Relaxed structures: amorphous SiO2/HfO2 with an oxide layer of 75% Cs and 25% Gd

Each slab has the added oxide between SiO2 below and HfO2 above. Learned potentials melted, quenched and relaxed it. DFT then relaxed only its middle, for up to 12 steps.

A slab (Cs6Gd2Hf24O102Si24), relaxed in r2SCAN:
158
Lattice="10.5 0 0 0 10.5 0 0 0 30" pbc="T T F"
O 2.8 1.732 5.056
O 3.78 4.45 5.149
O 2.109 9.531 5.289
O 5.702 6.305 5.404
O 2.849 6.98 5.481
Si 3.501 2.99 5.838
Si 4.111 5.93 5.8
O 8.087 7.658 5.875
Si 2.239 0.499 5.987
Si 1.842 8.138 6.13
O 0.204 7.961 6.187
O 4.866 2.257 6.329
O 8.111 5.045 6.277
Si 7.133 6.383 6.277
O 0.777 1.049 6.414
O 9.102 10.183 6.392
Si 9.228 8.556 6.644
O 8.94 2.442 6.702
Si 9.775 1.052 7.001
O 2.535 3.349 7.103
O 3.264 0.193 7.268
Si 8.142 3.76 7.302
O 4.159 5.885 7.424
O 6.579 3.515 7.58
O 2.259 8.384 7.699
Si 5.511 2.351 7.803
O 6.653 6.576 7.819
O 4.837 8.443 7.833
O 8.918 8.432 8.235
Si 3.508 9.333 8.162
Si 5.133 6.892 8.267
O 6.283 1.079 8.448
O 9.939 0.973 8.621
Si 2.794 3.078 8.672
O 8.663 4.085 8.813
O 4.367 2.756 8.872
O 1.881 1.861 9.201
O 2.434 4.433 9.519
Si 0.447 1.484 9.827
Si 8.663 8.532 9.793
O 3.4 9.29 9.766
O 4.892 6.957 9.865
Si 6.842 0.712 9.955
O 7.61 9.781 9.96
Si 8.721 3.357 10.267
O 7.641 2.108 10.396
O 10.2 2.745 10.496
O 0.296 5.693 10.495
O 8.395 7.075 10.484
O 10.045 8.966 10.47
Si 3.783 7.93 10.639
Si 1.888 5.343 10.826
O 2.57 6.898 10.868
O 5.608 0.488 10.983
O 0.782 0.51 11.092
O 8.524 4.579 11.325
Si 9.395 5.998 11.261
Si 10.383 9.834 11.77
O 4.436 8.652 11.94
Cs 4.946 3.402 12
O 2.256 4.6 12.165
Si 5.217 10.077 12.325
O 9.069 0.018 12.457
O 9.753 6.507 12.75
O 0.557 8.858 12.861
O 6.626 9.516 12.93
O 4.505 0.507 13.386
Si 8.06 9.872 13.589
Si 10.142 7.759 13.749
Cs 1.438 1.911 13.761
O 8.694 8.459 14.021
Cs 3.159 6.774 14.293
O 7.754 0.361 14.829
O 9.495 2.408 15.113
O 0.389 7.362 15.07
Gd 5.343 0 15.63
Si 9.09 1.036 15.8
O 3.62 9.137 15.832
O 10.228 10.379 15.751
Cs 0.087 4.719 16.43
Cs 6.885 3.722 16.47
O 5.043 1.551 17.05
Gd 0.092 8.599 17.072
O 8.391 1.187 17.238
O 4.965 6.604 17.42
O 5.653 9.49 17.487
Hf 3.995 8.376 17.592
O 9.12 7.152 17.677
Cs 1.962 1.579 17.807
O 1.98 7.501 17.806
Hf 5.471 0.753 18.837
O 10.06 2.811 18.815
O 3.611 9.989 18.923
O 10.309 10.154 18.917
O 7.152 4.966 19.036
O 3.472 4.88 19.143
O 7.268 10.276 19.244
Hf 8.815 1.252 19.251
O 6.936 2.248 19.32
O 0.134 5.499 19.315
Hf 5.32 5.992 19.261
Hf 8.662 6.405 19.407
Hf 1.996 6.326 19.531
O 3.961 7.436 19.805
O 6.734 7.338 19.884
O 4.407 2.066 19.988
O 1.691 2.683 20.54
Hf 0.03 3.735 20.555
O 1.603 7.975 20.564
O 9.112 7.957 20.558
Hf 3.424 3.556 20.736
Hf 7.224 3.693 20.699
Hf 7.265 9.064 20.738
Hf 3.405 9.194 20.728
Hf 0.117 9.35 20.722
O 8.877 2.535 20.971
O 5.37 4.777 21.085
O 8.751 5.079 21.129
O 5.341 9.954 21.091
O 1.889 5.152 21.232
O 1.84 10.379 21.235
O 8.877 10.407 21.215
O 0.088 3.853 22.833
O 3.589 3.852 22.829
O 7.089 3.851 22.831
O 0.088 9.103 22.829
O 3.589 9.101 22.83
O 7.088 9.101 22.831
O 0.089 1.129 23.026
O 3.589 1.128 23.025
O 7.089 1.129 23.027
O 0.09 6.38 23.023
O 3.589 6.379 23.027
O 7.09 6.378 23.027
Hf 1.838 0.016 23.312
Hf 5.339 0.016 23.314
Hf 8.838 0.017 23.314
Hf 1.838 5.266 23.315
Hf 5.339 5.266 23.315
Hf 8.84 5.266 23.314
Hf 0.089 2.602 24.415
Hf 3.589 2.602 24.413
Hf 7.089 2.603 24.415
Hf 0.089 7.851 24.413
Hf 3.59 7.852 24.414
Hf 7.091 7.851 24.414
O 1.838 1.456 24.837
O 5.339 1.456 24.839
O 8.839 1.457 24.839
O 1.842 3.897 24.787
O 5.335 3.897 24.788
O 8.836 3.898 24.789
O 1.838 6.706 24.839
O 5.34 6.706 24.839
O 8.842 6.705 24.839
O 1.837 9.147 24.785
O 5.338 9.146 24.787
O 8.838 9.146 24.787

A slab (Cs6Gd2Hf24O102Si24), relaxed in r2SCAN:
158
Lattice="10.5 0 0 0 10.5 0 0 0 30" pbc="T T F"
O 2.996 5.014 5.131
O 5.366 3.873 5.532
O 5.246 6.572 5.471
Si 4.455 5.193 5.834
O 0.257 4.085 6.095
O 7.318 8.254 6.066
Si 1.819 4.564 6.198
O 7.016 1.911 6.27
O 10.146 8.079 6.42
Si 5.887 7.631 6.556
O 3.101 0.407 6.652
O 2.465 3.141 6.719
Si 5.922 2.995 6.792
O 4.772 8.794 6.809
O 1.563 6.036 6.862
Si 8.675 8.676 6.904
O 8.685 10.321 6.953
O 2.119 8.527 7.238
Si 8.118 1.306 7.304
Si 0.922 7.451 7.301
Si 3.167 1.871 7.4
O 9.255 2.443 7.415
Si 3.418 9.474 7.385
O 4.739 2.2 7.548
Si 10.026 3.853 7.548
O 4.248 5.209 7.491
O 6.521 4.073 7.883
O 9.201 5.213 7.949
O 6.17 6.789 7.929
O 8.483 7.932 8.329
Si 5.619 5.339 8.402
O 7.323 1.287 8.719
O 0.644 3.569 8.702
Si 9.276 6.598 8.848
O 0.328 7.123 8.794
O 2.486 1.594 8.855
O 3.622 9.763 8.988
O 9.517 0.213 9.652
Si 2.806 0.365 9.874
O 5.235 5.279 9.925
Si 8.032 0.711 10.066
Si 0.679 3.367 10.343
O 8.655 6.397 10.344
O 1.482 10.03 10.31
O 7.118 10.087 10.765
Si 0.135 0.291 10.877
O 0.695 1.85 10.883
O 9.738 3.942 10.915
O 1.964 4.122 11.008
O 3.7 0.844 11.118
O 8.223 1.809 11.221
Cs 3.448 7.684 11.309
O 7.044 3.982 11.383
Si 5.761 4.934 11.409
Si 8.475 3.293 11.709
Si 8.003 6.69 11.807
O 6.404 6.346 11.917
O 4.458 4.414 12.165
O 8.169 8.219 12.244
O 10.023 10.29 12.216
Si 7.195 9.496 12.262
Si 2.819 4.092 12.442
Si 3.414 0.994 12.743
O 5.623 9.08 12.659
O 2.851 2.532 12.961
O 8.793 5.873 12.956
O 8.713 3.368 13.332
O 2.539 10.33 13.317
O 4.883 1.039 13.524
O 2.331 5.115 13.525
Cs 0.588 8.079 13.56
O 7.293 10.449 13.613
Si 5.648 10.159 13.931
Si 8.624 4.792 14.168
Cs 0.437 1.487 14.458
O 7.255 4.899 15.049
Cs 4.689 3.497 15.326
O 9.675 5.006 15.37
O 5.341 9.566 15.36
O 0.598 9.455 16.143
Cs 7.847 1.743 16.512
Cs 1.811 5.602 16.457
O 2.734 1.624 16.757
O 8.257 7.443 16.807
Hf 8.169 5.41 16.87
Gd 6.099 8.604 17.206
Hf 9.86 8.664 17.433
Gd 2.464 9.895 17.383
O 6.616 4.578 17.823
O 4.069 8.254 17.992
O 6.218 0.002 18.068
O 9.401 4.447 18.058
O 1.154 8.068 18.164
O 9.277 10.333 18.172
Hf 2.635 2.379 18.52
O 1.373 0.778 18.944
O 4.074 3.895 18.909
O 1.387 4.029 19.138
O 3.911 0.852 19.281
O 6.329 7.55 19.256
O 9.454 7.703 19.313
O 7.736 1.782 19.559
Hf 6.214 4.291 19.755
Hf 6.005 0.617 19.88
Hf 9.87 4.252 19.949
Hf 4.303 7.758 19.929
Hf 9.232 0.59 20.04
O 2.631 6.466 20.035
Hf 0.988 7.736 20.085
O 7.891 5.353 20.243
O 2.661 9.008 20.206
Hf 2.986 4.498 20.442
Hf 7.883 7.644 20.44
O 7.792 9.688 20.486
Hf 2.379 0.472 20.654
O 10.192 2.383 20.683
O 5.598 2.56 20.709
O 5.031 5.714 20.661
O 2.541 2.486 20.753
O 0.175 5.906 20.764
O 5.192 9.426 20.781
O 0.249 9.607 20.781
O 3.895 0.691 22.34
O 9.146 0.691 22.329
O 3.896 4.17 22.338
O 9.147 4.168 22.331
O 3.908 7.68 22.335
O 9.159 7.68 22.326
O 1.176 0.682 22.536
O 6.424 0.681 22.535
O 1.176 4.175 22.536
O 6.425 4.175 22.535
O 1.187 7.678 22.526
O 6.435 7.679 22.523
Hf 0.059 2.428 22.819
Hf 5.308 2.429 22.826
Hf 0.072 5.926 22.813
Hf 5.32 5.928 22.817
Hf 0.072 9.428 22.811
Hf 5.319 9.429 22.819
Hf 2.65 0.679 23.927
Hf 7.903 0.68 23.918
Hf 2.651 4.175 23.926
Hf 7.903 4.175 23.919
Hf 2.657 7.677 23.92
Hf 7.909 7.678 23.911
O 1.502 2.428 24.349
O 3.946 2.43 24.308
O 6.754 2.429 24.348
O 9.196 2.429 24.299
O 1.513 5.931 24.343
O 3.954 5.927 24.29
O 6.764 5.933 24.339
O 9.204 5.927 24.281
O 1.512 9.425 24.342
O 3.953 9.431 24.291
O 6.765 9.426 24.341
O 9.204 9.431 24.28

A slab (Cs6Gd2Hf24O102Si24), relaxed in r2SCAN:
158
Lattice="10.5 0 0 0 10.5 0 0 0 30" pbc="T T F"
O 10.183 8.895 5.066
O 0.717 1.18 5.289
O 9.416 6.224 5.337
O 10.373 3.712 5.414
O 7.665 4.291 5.686
O 4.187 0.811 5.783
O 5.076 3.48 5.829
Si 9.2 7.764 5.832
Si 0.645 10.102 5.761
O 7.568 8.087 5.885
O 2.205 9.547 5.916
O 2.51 2.918 5.965
Si 9.216 4.729 5.99
Si 0.905 2.618 6.091
O 4.89 8.663 6.239
Si 3.995 2.358 6.357
Si 6.223 4.49 6.434
O 5.842 6.102 6.396
Si 3.746 9.859 6.457
Si 6.169 7.696 6.694
O 10.27 10.38 7.094
O 9.73 7.758 7.366
O 9.373 4.705 7.62
O 0.59 2.769 7.711
O 4.166 2.169 7.978
O 6.368 3.982 7.962
Si 9.988 9.17 8.108
O 3.679 10.112 8.077
O 6.127 0.39 8.259
O 6.428 7.874 8.318
Si 10.389 3.931 8.633
Si 4.596 0.791 8.74
O 0.977 9.071 8.728
O 8.571 9.499 8.785
O 3.503 7.689 8.962
O 1.114 4.753 9.223
Si 7.418 0.057 9.329
Si 5.094 7.495 9.382
Si 5.902 4.4 9.485
O 7.911 1.553 9.594
O 5.508 5.966 9.604
Si 2.069 8.21 9.649
O 9.659 3.236 9.838
O 4.695 3.658 10.226
O 4.398 0.901 10.295
O 7.256 4.085 10.324
O 1.334 6.939 10.258
Si 8.268 2.845 10.496
Cs 8.549 6.698 10.574
Si 1.25 5.364 10.768
O 5.157 8.343 10.759
O 7.245 9.944 10.846
O 2.304 9.153 10.984
O 2.661 4.835 11.357
Cs 0.969 1.769 11.67
Si 4.08 4.137 11.733
O 0.028 5.038 11.68
Si 4.718 1.387 11.811
O 6.201 1.938 12.011
O 8.598 2.557 12.045
O 3.695 2.548 12.283
Si 4.954 8.872 12.29
O 9.178 8.935 12.431
Si 7.7 9.64 12.399
Si 2.104 8.629 12.533
O 4.585 10.449 12.565
O 5.012 4.927 12.684
O 0.94 7.516 12.857
O 6.457 8.684 12.942
O 3.625 8.191 12.986
Si 7.441 2.036 13.11
O 7.818 0.436 13.326
O 1.196 9.768 13.362
Si 10.395 8.645 13.55
O 7.266 2.826 14.428
Cs 9.627 4.955 14.803
O 9.824 8.297 14.947
Cs 5.588 4.8 15.632
Cs 5.953 0.4 15.758
Cs 2.337 8.79 16.529
Gd 9.053 7.973 17.132
O 0.345 6.303 17.176
O 7.606 6.268 17.226
O 0.754 1.07 17.307
O 3.796 1.09 17.318
Gd 2.264 2.465 17.263
O 7.818 9.872 17.351
O 2.417 4.539 18.76
O 10.036 9.184 18.754
Hf 7.425 0.327 18.995
O 5.941 1.79 18.994
O 5.59 4.591 18.973
Hf 0.724 5.962 19.041
O 5.603 9.796 19.008
O 2.419 7.118 19.084
O 5.565 7.106 19.093
O 2.341 9.876 19.075
Hf 0.544 0.438 19.238
O 9.189 1.466 19.178
Hf 7.267 5.932 19.159
O 9.234 6.762 19.226
Hf 4.059 0.55 19.338
O 2.256 1.878 19.297
Hf 3.997 5.778 19.541
O 0.285 4.211 20.115
O 7.775 4.203 20.13
Hf 5.813 3.119 20.488
O 7.692 9.48 20.453
Hf 9.212 2.879 20.609
Hf 2.141 3.302 20.62
Hf 9.429 8.33 20.573
Hf 2.284 8.529 20.632
Hf 5.755 8.475 20.585
O 3.916 4.333 20.897
O 4.026 9.588 20.901
O 4.149 1.83 20.973
O 0.618 7.022 20.971
O 7.393 7.019 21.001
O 0.538 9.61 20.953
O 0.521 1.837 21.063
O 7.448 1.842 21.1
O 4.016 7.064 21.105
O 2.27 2.969 22.689
O 5.769 2.966 22.689
O 9.275 2.971 22.691
O 2.268 8.219 22.688
O 5.772 8.215 22.685
O 9.28 8.221 22.688
O 2.271 0.442 22.889
O 5.769 0.439 22.883
O 9.272 0.442 22.888
O 2.266 5.691 22.886
O 5.768 5.689 22.882
O 9.27 5.692 22.882
Hf 0.521 1.557 23.175
Hf 4.019 1.555 23.174
Hf 7.519 1.553 23.174
Hf 0.518 6.808 23.172
Hf 4.017 6.803 23.168
Hf 7.518 6.804 23.17
Hf 2.265 4.218 24.274
Hf 5.766 4.217 24.274
Hf 9.269 4.221 24.275
Hf 2.27 9.467 24.274
Hf 5.769 9.465 24.272
Hf 9.272 9.47 24.276
O 0.519 2.927 24.647
O 4.017 2.922 24.647
O 7.515 2.922 24.646
O 0.519 8.175 24.648
O 4.021 8.17 24.641
O 7.52 8.172 24.641
O 0.521 0.117 24.704
O 4.021 0.112 24.699
O 7.518 0.114 24.7
O 0.515 5.369 24.701
O 4.018 5.363 24.695
O 7.517 5.364 24.697

A slab (Cs6Gd2Hf24O102Si24), relaxed in r2SCAN:
158
Lattice="10.5 0 0 0 10.5 0 0 0 30" pbc="T T F"
O 1.71 0.561 5.145
O 2.025 3.406 5.273
O 2.77 6.049 5.535
O 9.518 6.581 5.525
O 8.828 3.955 5.584
O 4.935 7.755 5.648
O 10.242 9.147 5.619
O 2.35 8.626 5.653
Si 1.447 2 5.866
O 10.325 1.927 5.989
Si 1.227 9.735 5.989
O 7.623 1.511 6.094
Si 3.375 7.465 6.104
Si 2.111 4.739 6.249
O 7.717 8.217 6.2
Si 9.323 7.994 6.307
Si 8.882 2.516 6.361
Si 9.522 5.212 6.368
Si 6.15 8.318 6.62
O 0.576 4.932 6.747
O 5.924 9.937 6.712
Si 6.875 0.625 7.26
O 2.175 1.933 7.323
O 3.033 4.495 7.545
O 1.116 10.161 7.578
O 8.635 5.38 7.735
O 3.365 7.484 7.729
O 9.944 7.774 7.814
O 8.842 2.826 7.959
O 5.944 7.46 8
O 8.086 10.448 8.105
O 5.98 1.523 8.252
Si 1.67 0.915 8.476
Si 8.258 4.146 8.711
Si 4.543 7.228 8.818
O 6.67 3.954 8.934
O 0.391 1.812 9.02
Si 3.421 4.384 9.078
Si 5.863 2.656 9.435
O 4.324 3.112 9.41
Si 9.443 7.582 9.389
O 4.208 5.755 9.469
O 8.098 6.712 9.816
Si 8.099 10.323 9.774
O 2.465 1.203 9.907
O 2.057 3.969 9.92
O 9.126 9.047 9.949
O 4.456 8.295 10.022
Si 1.354 2.515 10.118
O 9.169 4.142 10.065
O 6.595 9.785 10.245
O 0.116 6.991 10.404
O 8.596 1.003 10.651
O 6.254 2.532 11.011
Si 5.564 8.865 11.082
Si 7.525 6.526 11.345
O 0.495 2.585 11.481
Si 9.715 3.63 11.495
O 6.932 5.055 11.592
Cs 0.561 10.154 11.65
O 6.379 7.587 11.688
Si 10.358 6.492 11.963
O 10.496 4.899 12.15
Si 6.901 3.52 12.205
O 8.801 6.855 12.332
O 4.865 9.571 12.325
O 8.513 3.149 12.436
Cs 3.44 3.224 12.823
O 0.896 7.102 13.015
O 2.585 8.967 13.458
Cs 7.41 0.415 13.644
O 6.148 3.352 13.559
Si 4.03 9.749 13.786
O 3.883 0.798 14.035
Si 1.301 8.246 14.123
O 0.012 9.218 14.29
O 4.72 8.877 14.967
Cs 7.152 7.371 15.718
O 1.556 7.776 15.659
Cs 10.394 2.808 16.019
Cs 4.903 2.735 16.224
O 8.909 0.07 16.34
Hf 0.056 9.582 16.349
O 1.428 0.33 16.718
Gd 3.564 7.957 16.706
O 4.789 6.19 16.926
O 10.421 9.304 18.329
O 3.372 9.474 18.448
O 6.792 4.292 18.507
O 6.394 9.434 18.492
Gd 8.346 0.24 18.579
O 10.337 1.503 18.644
O 6.443 1.562 18.589
O 10.181 4.248 18.582
O 3.115 4.396 18.615
O 2.768 6.953 18.586
O 3.257 1.523 18.704
O 10.141 6.707 18.687
O 6.874 6.758 18.699
Hf 5.076 5.498 18.782
Hf 1.521 0.325 18.85
Hf 4.927 0.223 19.134
Hf 1.384 5.467 19.104
Hf 8.471 5.459 19.134
Hf 6.694 2.873 20.133
Hf 6.676 8.175 20.12
Hf 10.197 8.155 20.118
Hf 10.173 2.818 20.166
Hf 3.194 2.961 20.164
Hf 3.151 8.163 20.172
O 8.457 9.19 20.161
O 4.972 3.997 20.264
O 1.463 9.322 20.282
O 4.874 6.769 20.42
O 8.409 1.551 20.547
O 1.408 4.028 20.478
O 8.438 4.026 20.475
O 4.898 9.298 20.547
O 1.464 1.526 20.592
O 4.946 1.527 20.686
O 8.473 6.744 20.678
O 1.407 6.765 20.668
O 3.178 2.676 22.276
O 6.678 2.683 22.282
O 10.171 2.68 22.27
O 3.186 7.924 22.271
O 6.693 7.931 22.275
O 10.177 7.926 22.267
O 3.185 0.149 22.463
O 6.683 0.153 22.471
O 10.179 0.152 22.46
O 3.183 5.397 22.472
O 6.682 5.404 22.478
O 10.181 5.398 22.468
Hf 1.431 1.264 22.749
Hf 4.933 1.268 22.762
Hf 8.431 1.272 22.756
Hf 1.432 6.511 22.753
Hf 4.933 6.515 22.761
Hf 8.435 6.519 22.757
Hf 3.179 3.926 23.864
Hf 6.68 3.933 23.868
Hf 10.178 3.927 23.86
Hf 3.184 9.178 23.854
Hf 6.688 9.181 23.86
Hf 10.183 9.18 23.85
O 1.423 2.631 24.225
O 4.926 2.634 24.238
O 8.431 2.638 24.233
O 1.432 7.883 24.22
O 4.938 7.884 24.23
O 8.442 7.887 24.232
O 1.43 5.074 24.288
O 4.927 5.077 24.292
O 8.432 5.081 24.289
O 1.434 10.325 24.275
O 4.933 10.325 24.284
O 8.436 10.331 24.282

A slab (Cs6Gd2Hf24O102Si24), relaxed in r2SCAN:
158
Lattice="10.5 0 0 0 10.5 0 0 0 30" pbc="T T F"
O 8.546 9.016 5.024
O 9.991 1.163 5.221
O 8.214 6.169 5.253
O 1.482 3.083 5.649
O 9.409 3.753 5.666
O 6.736 4.058 5.849
Si 7.879 7.685 5.787
Si 9.007 10.452 5.775
O 2.165 5.665 5.932
O 6.249 7.796 5.942
O 7.59 0.715 5.992
Si 10.462 2.546 6.01
Si 8.198 4.75 6.096
O 3.49 7.952 6.236
O 4.088 3.887 6.269
Si 2.477 4.132 6.417
O 5.176 10.099 6.458
Si 4.969 8.501 6.68
Si 2.273 7.023 6.83
Si 5.566 3.624 6.898
O 0.841 7.789 6.88
Si 6.334 0.602 7.01
O 9.816 9.944 7.1
O 5.664 2.043 7.21
O 8.616 7.689 7.225
O 10.492 2.224 7.592
Si 10.016 8.405 7.601
O 8.33 4.993 7.713
O 2.137 4.033 8.002
O 5.89 4.426 8.297
O 4.992 8.235 8.269
O 6.987 0.029 8.375
O 2.608 6.528 8.355
Si 7.31 4.896 8.977
Si 0.273 1.618 9.1
Si 2.461 5.135 9.149
O 1.83 1.123 9.201
O 10.274 8.437 9.194
O 4.493 0.956 9.388
O 2.942 9.325 9.399
O 9.737 0.467 9.61
O 7.125 6.412 9.614
Si 4.303 8.506 9.642
Si 5.982 0.284 9.711
Si 3.042 0.366 9.904
O 3.767 4.691 10.015
O 7.794 3.933 10.148
O 1.242 5.203 10.233
O 0.283 2.772 10.26
Si 9.664 9.46 10.342
O 5.456 9.398 10.411
O 4 7.267 10.599
O 8.126 8.766 10.561
O 6.662 1.226 10.826
Si 7.627 7.24 10.926
Si 0.94 3.908 11.206
O 3.045 0.24 11.542
Si 3.863 4.277 11.578
O 4.958 3.128 11.848
O 8.66 6.416 11.832
O 10.33 9.509 11.766
O 2.409 3.616 11.923
Si 4.709 7.188 12.045
O 6.311 7.279 11.976
Si 6.002 1.899 12.174
Gd 8.334 4.242 12.153
O 10.434 4.165 12.401
O 4.226 5.65 12.495
Cs 0.943 7.151 12.81
O 5.225 0.64 12.913
O 4.194 8.516 12.883
Si 3.837 10.207 12.894
O 7.163 2.524 13.066
Cs 7.833 9.657 13.51
Cs 0.539 1.3 13.673
O 3.046 10.444 14.229
O 1.573 3.53 15.379
Cs 4.182 2.483 15.498
O 9.37 3.662 16.026
O 8.714 0.493 16.057
Cs 3.79 8.672 16.295
Si 0.49 3.812 16.466
O 10.414 8.626 17.107
Hf 8.741 2.136 17.154
O 6.691 8.88 17.332
O 6.729 2.257 17.371
O 0.748 5.164 17.364
Hf 8.724 9.489 17.361
O 0.365 2.545 17.615
Cs 7.13 5.61 17.558
O 9.562 0.341 18.628
O 2.677 7.249 18.877
O 8.387 3.209 18.959
O 2.665 3.662 19.03
O 8.368 8.031 18.965
Gd 0.957 8.92 19.034
Hf 1.539 5.516 19.118
O 2.079 0.446 19.179
Hf 6.5 2.295 19.345
Hf 6.442 8.832 19.315
O 7.135 0.289 19.403
Hf 1.133 2.24 19.455
O 5.572 4.052 19.74
O 4.541 9.409 19.754
O 0.239 6.834 19.855
O 5.581 7.096 19.913
O 0.386 4.158 20.1
O 4.762 1.723 20.256
Hf 8.839 0.277 20.619
Hf 3.886 3.652 20.614
Hf 3.785 7.452 20.551
Hf 3.427 0.283 20.659
Hf 9.082 3.719 20.744
Hf 9.072 7.432 20.716
O 10.169 1.84 20.757
O 10.127 9.234 20.773
O 2.908 5.551 20.957
O 8.226 5.551 21.065
O 2.435 2.124 21.184
O 7.649 2.139 21.18
O 2.494 8.992 21.186
O 7.583 8.997 21.199
O 3.701 0.299 22.796
O 8.953 0.301 22.804
O 3.7 3.803 22.797
O 8.95 3.804 22.804
O 3.702 7.301 22.796
O 8.953 7.3 22.803
O 1.173 0.306 22.995
O 6.425 0.308 22.995
O 1.172 3.805 22.992
O 6.424 3.807 22.995
O 1.174 7.305 22.994
O 6.426 7.307 22.997
Hf 2.287 2.057 23.28
Hf 7.539 2.057 23.287
Hf 2.288 5.555 23.28
Hf 7.54 5.556 23.289
Hf 2.289 9.055 23.281
Hf 7.541 9.057 23.288
Hf 4.952 0.305 24.381
Hf 10.205 0.305 24.387
Hf 4.953 3.805 24.381
Hf 10.205 3.805 24.386
Hf 4.953 7.305 24.382
Hf 10.205 7.305 24.386
O 0.851 2.056 24.808
O 3.658 2.054 24.751
O 6.099 2.056 24.809
O 8.909 2.057 24.76
O 0.852 5.554 24.807
O 3.66 5.557 24.752
O 6.099 5.555 24.809
O 8.91 5.557 24.762
O 0.851 9.056 24.807
O 3.659 9.053 24.753
O 6.099 9.058 24.808
O 8.911 9.053 24.761

A slab (Cs6Gd2Hf24O102Si24), relaxed in r2SCAN:
158
Lattice="10.5 0 0 0 10.5 0 0 0 30" pbc="T T F"
O 1.194 2.421 5.043
O 9.444 0.815 5.403
O 1.853 4.984 5.426
O 3.773 2.955 5.468
O 1.628 7.661 5.521
O 3.962 6.274 5.747
O 5.391 8.342 5.677
O 7.312 9.922 5.702
O 5.031 0.62 5.817
Si 2.246 3.444 5.761
O 1.341 10.381 5.822
Si 0.433 1.247 5.865
O 9.752 8.802 5.992
Si 2.404 6.354 6.116
O 6.418 5.698 6.248
Si 0.856 8.887 6.259
Si 5.823 9.786 6.291
Si 8.786 10.09 6.255
Si 4.861 2.137 6.375
O 6.269 3.005 6.387
Si 5.295 6.881 6.391
Si 6.443 4.4 7.24
O 0.125 1.775 7.368
O 2.088 3.343 7.36
O 2.34 6.485 7.745
O 4.353 1.982 7.927
O 1.108 8.76 7.857
O 5.719 9.681 7.919
O 8.699 10.322 7.87
O 5.27 7.155 7.993
O 5.158 4.375 8.236
Si 0.986 2.712 8.348
O 7.704 4.504 8.271
Si 1.553 7.498 8.759
Si 5.941 8.342 8.848
O 0.121 3.906 8.996
O 7.574 8.162 8.951
Si 4.504 3.148 9.071
Si 8.478 9.501 9.237
Si 8.913 4.135 9.405
O 0.334 6.701 9.382
O 1.546 1.705 9.452
O 3.211 3.802 9.835
O 2.465 8.111 9.98
O 9.859 9.247 10.023
O 5.517 2.487 10.168
O 8.179 2.933 10.278
O 5.285 8.387 10.285
O 7.52 10.346 10.256
O 9.155 5.243 10.575
Si 10.463 6.191 10.87
O 2.811 0.132 11.048
Si 1.599 1.251 10.991
Si 6.783 2.74 11.145
Si 2.554 4.148 11.304
Si 2.587 9.028 11.322
O 1.269 5.212 11.358
O 0.261 0.587 11.581
Si 10.213 9.256 11.64
O 1.98 2.662 11.814
O 9.957 7.416 11.798
Si 5.298 8.141 11.873
Si 7.445 10.341 11.868
O 6.412 4.054 12.023
O 7.061 1.429 12.165
O 3.775 4.686 12.217
O 1.241 8.937 12.204
O 5.652 6.624 12.273
O 3.78 8.521 12.312
O 6.313 9.299 12.474
O 8.844 9.745 12.487
Si 5.296 5.052 12.805
Cs 9.754 3.119 13.353
Cs 2.64 0.469 14.349
O 5.447 4.954 14.355
Cs 8.039 7.051 14.566
O 0.194 1.261 15.704
Cs 6.561 1.374 16.061
O 0.849 8.469 16.135
O 0.722 4.422 16.209
O 8.542 3.603 16.841
O 8.624 9.143 16.772
Hf 10.333 10.05 16.799
Cs 3.887 4.193 16.925
O 3.5 0.887 16.968
Hf 10.369 2.814 16.965
Gd 0.496 6.487 17.109
Cs 3.939 8.345 17.156
O 8.814 6.277 17.35
O 9.142 1.145 17.78
Hf 8.075 4.75 18.385
O 1.151 2.434 18.521
O 6.402 6.012 18.475
O 1.051 10.133 18.47
O 2.131 6.206 18.638
Hf 2.736 1.002 18.688
Gd 8.095 8.106 18.656
O 6.555 9.902 18.835
O 6.796 2.792 18.886
O 10.31 7.718 19.14
O 10.016 4.509 19.191
Hf 7.964 1.017 19.344
O 3.849 2.385 19.55
O 3.647 10.042 19.698
O 9.076 9.867 19.985
O 8.367 6.226 20.13
O 4.413 7.562 20.173
O 4.396 4.875 20.319
Hf 0.466 9.559 20.284
O 9.141 2.2 20.369
Hf 0.427 2.824 20.373
Hf 5.473 2.933 20.424
Hf 2.946 6.232 20.361
Hf 6.057 6.217 20.416
Hf 10.293 6.167 20.408
Hf 5.379 9.6 20.43
O 1.28 0.962 20.86
O 6.362 1.004 20.915
O 6.783 4.424 21.023
O 1.373 4.686 20.971
O 1.445 7.776 20.991
O 6.744 8.089 20.95
O 0.156 2.748 22.587
O 5.405 2.746 22.589
O 0.154 6.249 22.586
O 5.404 6.249 22.588
O 0.154 9.75 22.586
O 5.404 9.747 22.586
O 2.683 2.74 22.783
O 7.933 2.742 22.784
O 2.683 6.239 22.783
O 7.933 6.24 22.785
O 2.683 9.74 22.783
O 7.933 9.74 22.782
Hf 1.569 0.991 23.072
Hf 6.82 0.99 23.071
Hf 1.57 4.49 23.071
Hf 6.82 4.492 23.073
Hf 1.571 7.991 23.069
Hf 6.82 7.99 23.071
Hf 4.156 2.74 24.173
Hf 9.407 2.741 24.173
Hf 4.155 6.24 24.172
Hf 9.406 6.24 24.171
Hf 4.156 9.739 24.171
Hf 9.406 9.74 24.172
O 0.201 0.995 24.545
O 5.451 0.992 24.543
O 0.201 4.496 24.541
O 5.451 4.495 24.544
O 0.202 7.995 24.542
O 5.451 7.995 24.544
O 3.011 0.989 24.597
O 8.261 0.99 24.596
O 3.01 4.489 24.598
O 8.261 4.49 24.6
O 3.01 7.989 24.595
O 8.261 7.99 24.597
